Relaxed surfaces of AlPd4In (Pmc21)

Miller indices refer to the conventional cell with roughly a = 4.1 Å, b = 8.0 Å, c = 5.5 Å. A slab's termination, or an adsorbate's site, needn't be the most stable one. Unless it was free, the lattice is the bulk crystal's, which may come from another functional.

A (010) slab with H added as an adsorbate (4 Al, 1 H, 4 In and 16 Pd atoms), relaxed in r2SCAN with the first 14 atoms held:
25
Lattice="4.141 5.5534 0 -4.141 5.5534 0 0 0 21.9494" pbc="T T F"
Pd 0 0.413 6.361
Pd 0 5.966 6.361
In -2.07 4.382 6.626
In 2.07 4.382 6.626
Pd -2.07 7.374 7.371
Pd 2.07 7.374 7.371
Pd 0 3.62 8.25
Pd 0 9.173 8.25
Al 0 1.143 8.728
Al 0 6.697 8.728
Pd -2.07 5.282 9.404
Pd 2.07 5.282 9.404
Pd -2.07 8.059 10.046
Pd 2.07 8.059 10.046
Al 0.008 3.907 10.732
Al -0.007 9.468 10.717
Pd -0.015 0.847 11.195
Pd -0.015 6.403 11.184
Pd -2.069 4.55 12.076
Pd 2.036 4.684 12.102
In -2.079 7.098 12.801
In 2.048 7.243 12.797
Pd 0.056 3.181 13.14
Pd -0.072 8.762 13.083
H 1.284 4.387 13.593

A (010) slab with H added as an adsorbate (4 Al, 1 H, 4 In and 16 Pd atoms), relaxed in r2SCAN with the first 14 atoms held:
25
Lattice="4.141 5.5534 0 -4.141 5.5534 0 0 0 21.9494" pbc="T T F"
Pd 0 0.413 6.361
Pd 0 5.966 6.361
In -2.07 4.382 6.626
In 2.07 4.382 6.626
Pd -2.07 7.374 7.371
Pd 2.07 7.374 7.371
Pd 0 3.62 8.25
Pd 0 9.173 8.25
Al 0 1.143 8.728
Al 0 6.697 8.728
Pd -2.07 5.282 9.404
Pd 2.07 5.282 9.404
Pd -2.07 8.059 10.046
Pd 2.07 8.059 10.046
Al 0.031 3.914 10.733
Al -0.031 9.467 10.733
Pd 0.006 0.859 11.191
Pd -0.006 6.412 11.191
Pd -2.07 4.455 12.073
Pd 2.07 4.758 12.082
In 2.07 7.312 12.815
In -2.07 6.926 12.875
Pd 0.178 3.167 13.118
Pd -0.178 8.72 13.118
H 2.07 3.795 13.51

A (010) slab with H added as an adsorbate (4 Al, 1 H, 4 In and 16 Pd atoms), relaxed in r2SCAN with the first 14 atoms held:
25
Lattice="4.141 5.5534 0 -4.141 5.5534 0 0 0 21.9494" pbc="T T F"
Pd 0 0.413 6.361
Pd 0 5.966 6.361
In -2.07 4.382 6.626
In 2.07 4.382 6.626
Pd -2.07 7.374 7.371
Pd 2.07 7.374 7.371
Pd 0 3.62 8.25
Pd 0 9.173 8.25
Al 0 1.143 8.728
Al 0 6.697 8.728
Pd -2.07 5.282 9.404
Pd 2.07 5.282 9.404
Pd -2.07 8.059 10.046
Pd 2.07 8.059 10.046
Al 0.025 3.923 10.72
Al 0.001 9.434 10.738
Pd 0 0.803 11.179
Pd 0.005 6.405 11.209
Pd -2.024 4.577 12.068
Pd 2.074 4.617 12.092
In -2.081 7.163 12.788
In 2.085 7.196 12.809
Pd 0.006 8.768 13.102
Pd 0.003 3.236 13.207
H 1.042 2.518 14.289

A (102) slab (8 Al, 8 In and 32 Pd atoms), relaxed in r2SCAN with the first 24 atoms held:
48
Lattice="8.0826 0 0 0 9.9715 0 0 0 21.9321" pbc="T T F"
In 2.863 3.848 5.797
In 5.22 8.834 5.797
Pd 3.743 1.323 6.018
Pd 4.339 6.309 6.018
Pd 5.603 3.793 6.091
Pd 2.48 8.779 6.091
Pd 6.715 1.005 6.438
Pd 1.368 5.99 6.438
Al 1.142 0.917 6.542
Al 6.94 5.903 6.542
Pd 0.275 3.381 6.61
Pd 7.807 8.367 6.61
In 5.209 2.307 8.226
In 2.873 7.293 8.226
Pd 2.434 2.256 8.303
Pd 3.805 4.76 8.286
Pd 5.648 7.241 8.303
Pd 4.278 9.746 8.286
Pd 6.742 4.528 8.631
Pd 1.34 9.514 8.631
Al 1.184 4.411 8.806
Al 6.899 9.397 8.806
Pd 7.8 1.855 8.9
Pd 0.282 6.841 8.9
In 2.889 0.756 10.545
In 5.194 5.741 10.545
Pd 5.619 0.68 10.607
Pd 4.267 3.213 10.591
Pd 2.464 5.665 10.607
Pd 3.815 8.199 10.591
Pd 1.389 2.992 10.935
Pd 6.694 7.978 10.935
Al 6.884 2.886 11.04
Al 1.199 7.872 11.04
Pd 0.265 0.303 11.126
Pd 7.817 5.288 11.126
Pd 3.809 1.721 12.906
Pd 5.678 4.164 12.878
Pd 4.274 6.707 12.906
Pd 2.404 9.15 12.878
Pd 6.768 1.514 13.104
In 2.952 4.281 13.053
Pd 1.314 6.499 13.104
In 5.13 9.267 13.053
Al 1.241 1.416 13.174
Al 6.841 6.402 13.174
Pd 0.303 3.762 13.334
Pd 7.78 8.748 13.334

A (102) slab (8 Al, 8 In and 32 Pd atoms), relaxed in r2SCAN with the first 24 atoms held:
48
Lattice="8.0826 0 0 0 9.9715 0 0 0 21.9321" pbc="T T F"
Pd 0.302 3.739 6.055
Pd 7.78 8.725 6.055
Al 1.268 1.421 6.215
Al 6.814 6.407 6.215
Pd 6.769 1.491 6.266
Pd 1.314 6.477 6.266
In 2.943 4.263 6.404
In 5.14 9.249 6.404
Pd 3.827 1.708 6.536
Pd 5.67 4.159 6.53
Pd 4.256 6.694 6.536
Pd 2.413 9.145 6.53
Pd 0.282 0.309 8.226
Pd 7.8 5.295 8.226
Al 6.899 2.864 8.32
Al 1.184 7.85 8.32
Pd 1.34 2.982 8.495
Pd 6.742 7.967 8.495
Pd 5.648 0.709 8.823
Pd 4.278 3.213 8.84
Pd 2.434 5.695 8.823
Pd 3.805 8.199 8.84
In 2.873 0.76 8.9
In 5.209 5.746 8.9
Pd 7.828 1.812 10.507
Pd 0.255 6.798 10.507
Al 1.23 4.419 10.687
Pd 6.756 4.437 10.694
Pd 1.326 9.423 10.694
Al 6.853 9.405 10.687
Pd 2.423 2.227 11.138
In 5.19 2.24 11.145
In 2.893 7.225 11.145
Pd 5.659 7.213 11.138
Pd 3.822 4.709 11.179
Pd 4.261 9.695 11.179
Al 1.119 0.828 12.823
Pd 0.267 3.341 12.805
Al 6.964 5.814 12.823
Pd 7.816 8.327 12.805
Pd 6.695 0.971 12.967
Pd 1.388 5.957 12.967
Pd 5.594 3.738 13.279
Pd 2.489 8.723 13.279
Pd 3.729 1.286 13.408
Pd 4.354 6.271 13.408
In 2.855 3.808 13.65
In 5.228 8.794 13.65

A (102) slab with H added as an adsorbate (8 Al, 1 H, 8 In and 32 Pd atoms), relaxed in r2SCAN with the first 24 atoms held:
49
Lattice="8.0826 0 0 0 9.9715 0 0 0 21.9321" pbc="T T F"
In 2.863 3.848 5.797
In 5.22 8.834 5.797
Pd 3.743 1.323 6.018
Pd 4.339 6.309 6.018
Pd 5.603 3.793 6.091
Pd 2.48 8.779 6.091
Pd 6.715 1.005 6.438
Pd 1.368 5.99 6.438
Al 1.142 0.917 6.542
Al 6.94 5.903 6.542
Pd 0.275 3.381 6.61
Pd 7.807 8.367 6.61
In 5.209 2.307 8.226
In 2.873 7.293 8.226
Pd 2.434 2.256 8.303
Pd 3.805 4.76 8.286
Pd 5.648 7.241 8.303
Pd 4.278 9.746 8.286
Pd 6.742 4.528 8.631
Pd 1.34 9.514 8.631
Al 1.184 4.411 8.806
Al 6.899 9.397 8.806
Pd 7.8 1.855 8.9
Pd 0.282 6.841 8.9
In 5.205 5.738 10.546
In 2.877 0.744 10.553
Pd 5.613 0.678 10.604
Pd 4.277 3.213 10.587
Pd 2.471 5.664 10.618
Pd 3.8 8.199 10.601
Pd 1.398 2.986 10.928
Pd 6.679 7.977 10.935
Al 6.893 2.879 11.037
Pd 0.252 0.297 11.114
Pd 7.836 5.281 11.119
Al 1.187 7.861 11.076
Pd 3.816 1.694 12.894
Pd 5.7 4.141 12.88
Pd 4.322 6.684 12.913
In 2.967 4.26 13.042
Pd 2.442 9.103 12.962
In 5.171 9.252 13.032
Pd 6.778 1.504 13.103
Al 1.25 1.374 13.174
Al 6.874 6.384 13.17
Pd 1.337 6.487 13.159
Pd 0.319 3.741 13.324
Pd 7.83 8.732 13.369
H 1.326 8.031 14.088

A (102) slab with H added as an adsorbate (8 Al, 1 H, 8 In and 32 Pd atoms), relaxed in r2SCAN with the first 24 atoms held:
49
Lattice="8.0826 0 0 0 9.9715 0 0 0 21.9321" pbc="T T F"
Pd 0.302 3.739 6.055
Pd 7.78 8.725 6.055
Al 1.268 1.421 6.215
Al 6.814 6.407 6.215
Pd 6.769 1.491 6.266
Pd 1.314 6.477 6.266
In 2.943 4.263 6.404
In 5.14 9.249 6.404
Pd 3.827 1.708 6.536
Pd 5.67 4.159 6.53
Pd 4.256 6.694 6.536
Pd 2.413 9.145 6.53
Pd 0.282 0.309 8.226
Pd 7.8 5.295 8.226
Al 6.899 2.864 8.32
Al 1.184 7.85 8.32
Pd 1.34 2.982 8.495
Pd 6.742 7.967 8.495
Pd 5.648 0.709 8.823
Pd 4.278 3.213 8.84
Pd 2.434 5.695 8.823
Pd 3.805 8.199 8.84
In 2.873 0.76 8.9
In 5.209 5.746 8.9
Pd 7.82 1.807 10.505
Pd 0.25 6.794 10.523
Al 1.224 4.426 10.68
Pd 6.75 4.434 10.681
Pd 1.326 9.431 10.702
Al 6.849 9.398 10.687
Pd 2.415 2.241 11.128
In 2.875 7.226 11.141
In 5.188 2.246 11.151
Pd 3.826 4.717 11.171
Pd 5.646 7.207 11.159
Pd 4.254 9.705 11.166
Al 1.113 0.84 12.822
Pd 0.257 3.379 12.787
Al 6.955 5.824 12.812
Pd 7.796 8.359 12.804
Pd 6.69 1.011 12.982
Pd 1.372 6.013 13.058
Pd 5.572 3.784 13.272
Pd 2.498 8.691 13.32
Pd 3.698 1.288 13.394
Pd 4.223 6.316 13.467
In 2.834 3.818 13.638
In 5.227 8.818 13.631
H 2.601 7.031 14.099

A (130) slab (8 Al, 8 In and 32 Pd atoms), relaxed in r2SCAN:
48
Lattice="5.5534 0 0 0 14.8209 0 0 0 21.5879" pbc="T T F"
Pd 4.565 6.487 7.25
In 4.553 11.545 7.162
In 1.747 6.808 7.286
Pd 5.302 1.544 7.412
Al 3.796 4.065 7.438
Pd 3.134 9.157 7.358
Pd 0.854 4.209 7.477
Pd 3.676 14.11 7.479
Pd 0.413 9.302 7.562
Pd 1.791 11.792 7.629
Pd 2.532 1.837 7.69
Al 1.162 14.262 7.718
Pd 3.076 5.56 9.419
In 4.506 8.098 9.444
Pd 5.329 12.933 9.453
Al 3.779 0.645 9.602
Pd 4.58 3.041 9.567
Pd 3.605 10.666 9.688
Pd 0.819 0.734 9.814
In 1.718 3.269 9.833
Pd 0.332 5.813 9.777
Pd 1.796 8.281 9.818
Al 1.028 10.694 9.755
Pd 2.545 13.235 9.925
Pd 5.322 9.464 11.663
Pd 3.109 2.066 11.811
In 4.495 4.61 11.755
Pd 3.596 7.145 11.774
Al 3.805 12.006 11.833
Pd 4.573 14.419 11.77
Pd 0.828 12.034 11.899
Pd 1.804 4.838 12.021
Al 1.002 7.234 11.986
Pd 2.552 9.766 12.135
In 1.729 14.602 12.144
Pd 0.3 2.319 12.169
Pd 5.309 6.042 13.898
Al 3.939 8.438 13.87
Pd 4.568 10.908 13.959
Pd 3.189 13.397 14.026
Pd 3.63 3.669 14.111
Al 1.019 3.814 14.15
Pd 0.9 8.59 14.109
Pd 2.525 6.335 14.176
Pd 0.357 13.543 14.23
In 4.524 1.07 14.302
Pd 1.789 1.392 14.338
In 1.776 11.155 14.426

A (130) slab with H added as an adsorbate (8 Al, 1 H, 8 In and 32 Pd atoms), relaxed in r2SCAN with the first 24 atoms held:
49
Lattice="5.5534 0 0 0 14.8209 0 0 0 21.5879" pbc="T T F"
In 4.553 11.545 5.912
Pd 4.565 6.487 6
In 1.747 6.808 6.036
Pd 3.134 9.157 6.108
Pd 5.302 1.544 6.162
Al 3.796 4.065 6.188
Pd 0.854 4.209 6.227
Pd 3.676 14.11 6.229
Pd 0.413 9.302 6.312
Pd 2.532 1.837 6.44
Pd 1.791 11.792 6.379
Al 1.162 14.262 6.468
Pd 3.076 5.56 8.169
In 4.506 8.098 8.194
Pd 5.329 12.933 8.203
Pd 4.58 3.041 8.317
Al 3.779 0.645 8.352
Pd 3.605 10.666 8.438
Pd 0.332 5.813 8.527
Al 1.028 10.694 8.505
Pd 0.819 0.734 8.564
In 1.718 3.269 8.583
Pd 1.796 8.281 8.568
Pd 2.545 13.235 8.675
Pd 5.315 9.461 10.41
In 4.503 4.615 10.504
Pd 3.592 7.149 10.524
Pd 4.575 14.413 10.534
Pd 3.125 2.065 10.565
Pd 0.808 12.039 10.645
Al 3.787 12.026 10.587
Al 1.011 7.248 10.744
Pd 1.811 4.855 10.77
Pd 0.326 2.327 10.921
Pd 2.543 9.779 10.883
In 1.738 14.592 10.89
Pd 5.312 6.051 12.649
Al 3.943 8.463 12.606
Pd 4.565 10.958 12.69
Pd 3.616 3.69 12.855
Al 1.036 3.814 12.895
Pd 2.526 6.363 12.926
Pd 0.889 8.621 12.863
Pd 3.211 13.49 12.888
In 4.56 1.122 13.041
Pd 0.399 13.58 13.045
Pd 1.828 1.349 13.116
In 1.791 11.188 13.15
H 1.835 14.367 13.795

A (130) slab with H added as an adsorbate (8 Al, 1 H, 8 In and 32 Pd atoms), relaxed in r2SCAN with the first 24 atoms held:
49
Lattice="5.5534 0 0 0 14.8209 0 0 0 21.5879" pbc="T T F"
In 4.553 11.545 5.912
Pd 4.565 6.487 6
In 1.747 6.808 6.036
Pd 3.134 9.157 6.108
Pd 5.302 1.544 6.162
Al 3.796 4.065 6.188
Pd 0.854 4.209 6.227
Pd 3.676 14.11 6.229
Pd 0.413 9.302 6.312
Pd 2.532 1.837 6.44
Pd 1.791 11.792 6.379
Al 1.162 14.262 6.468
Pd 3.076 5.56 8.169
In 4.506 8.098 8.194
Pd 5.329 12.933 8.203
Pd 4.58 3.041 8.317
Al 3.779 0.645 8.352
Pd 3.605 10.666 8.438
Pd 0.332 5.813 8.527
Al 1.028 10.694 8.505
Pd 0.819 0.734 8.564
In 1.718 3.269 8.583
Pd 1.796 8.281 8.568
Pd 2.545 13.235 8.675
Pd 5.304 9.467 10.418
In 4.512 4.628 10.516
Pd 3.588 7.144 10.532
Pd 4.575 14.413 10.524
Pd 3.115 2.057 10.552
Pd 0.815 12.038 10.649
Al 3.786 12.011 10.583
Pd 1.819 4.841 10.744
Al 0.997 7.24 10.747
Pd 0.304 2.329 10.913
Pd 2.526 9.768 10.881
In 1.727 14.606 10.901
Al 3.873 8.448 12.63
Pd 5.243 6.081 12.714
Pd 4.555 10.912 12.7
Pd 3.632 3.686 12.848
Pd 3.188 13.403 12.782
Al 1.013 3.844 12.876
Pd 0.847 8.607 12.886
In 4.517 1.08 13.03
Pd 2.452 6.321 12.968
Pd 0.355 13.552 12.986
Pd 1.784 1.429 13.087
In 1.764 11.162 13.173
H 0.968 6.987 13.761

A (130) slab with H added as an adsorbate (8 Al, 1 H, 8 In and 32 Pd atoms), relaxed in r2SCAN with the first 24 atoms held:
49
Lattice="5.5534 0 0 0 14.8209 0 0 0 21.5879" pbc="T T F"
In 4.553 11.545 5.912
Pd 4.565 6.487 6
In 1.747 6.808 6.036
Pd 3.134 9.157 6.108
Pd 5.302 1.544 6.162
Al 3.796 4.065 6.188
Pd 0.854 4.209 6.227
Pd 3.676 14.11 6.229
Pd 0.413 9.302 6.312
Pd 2.532 1.837 6.44
Pd 1.791 11.792 6.379
Al 1.162 14.262 6.468
Pd 3.076 5.56 8.169
In 4.506 8.098 8.194
Pd 5.329 12.933 8.203
Pd 4.58 3.041 8.317
Al 3.779 0.645 8.352
Pd 3.605 10.666 8.438
Pd 0.332 5.813 8.527
Al 1.028 10.694 8.505
Pd 0.819 0.734 8.564
In 1.718 3.269 8.583
Pd 1.796 8.281 8.568
Pd 2.545 13.235 8.675
Pd 5.321 9.477 10.428
In 4.499 4.615 10.506
Pd 3.594 7.145 10.522
Pd 4.571 14.428 10.505
Pd 3.122 2.074 10.566
Pd 0.851 12.044 10.645
Al 3.828 12.006 10.558
Al 1.007 7.242 10.738
Pd 1.807 4.844 10.77
Pd 0.311 2.328 10.918
Pd 2.557 9.772 10.889
In 1.728 14.611 10.905
Pd 5.312 6.051 12.65
Al 3.946 8.437 12.614
Pd 4.563 10.935 12.729
Pd 3.198 13.416 12.81
Pd 3.639 3.684 12.864
Al 1.032 3.822 12.904
Pd 2.526 6.343 12.924
Pd 0.897 8.599 12.864
In 4.538 1.089 13.038
Pd 1.804 1.402 13.091
Pd 0.411 13.566 13.059
In 1.779 11.151 13.164
H 4.578 12.579 13.627

A (130) slab with H added as an adsorbate (8 Al, 1 H, 8 In and 32 Pd atoms), relaxed in r2SCAN with the first 24 atoms held:
49
Lattice="5.5534 0 0 0 14.8209 0 0 0 21.5879" pbc="T T F"
In 4.553 11.545 5.912
Pd 4.565 6.487 6
In 1.747 6.808 6.036
Pd 3.134 9.157 6.108
Pd 5.302 1.544 6.162
Al 3.796 4.065 6.188
Pd 0.854 4.209 6.227
Pd 3.676 14.11 6.229
Pd 0.413 9.302 6.312
Pd 2.532 1.837 6.44
Pd 1.791 11.792 6.379
Al 1.162 14.262 6.468
Pd 3.076 5.56 8.169
In 4.506 8.098 8.194
Pd 5.329 12.933 8.203
Pd 4.58 3.041 8.317
Al 3.779 0.645 8.352
Pd 3.605 10.666 8.438
Pd 0.332 5.813 8.527
Al 1.028 10.694 8.505
Pd 0.819 0.734 8.564
In 1.718 3.269 8.583
Pd 1.796 8.281 8.568
Pd 2.545 13.235 8.675
Pd 5.323 9.461 10.41
Pd 3.108 2.055 10.525
In 4.498 4.599 10.506
Pd 3.592 7.136 10.519
Pd 4.571 14.422 10.537
Pd 0.833 12.034 10.648
Al 3.806 12.008 10.584
Al 1.003 7.223 10.732
Pd 1.804 4.819 10.778
Pd 2.553 9.762 10.882
In 1.728 14.61 10.908
Pd 0.293 2.29 10.952
Pd 5.293 6.059 12.648
Al 3.932 8.432 12.615
Pd 4.574 10.892 12.708
Pd 3.193 13.368 12.757
Pd 3.66 3.675 12.858
Al 0.986 3.834 12.916
Pd 2.51 6.333 12.923
Pd 0.897 8.589 12.855
Pd 0.357 13.529 12.984
In 4.551 1.057 13.105
Pd 1.856 1.484 13.123
In 1.782 11.139 13.175
H 2.647 1.417 14.527
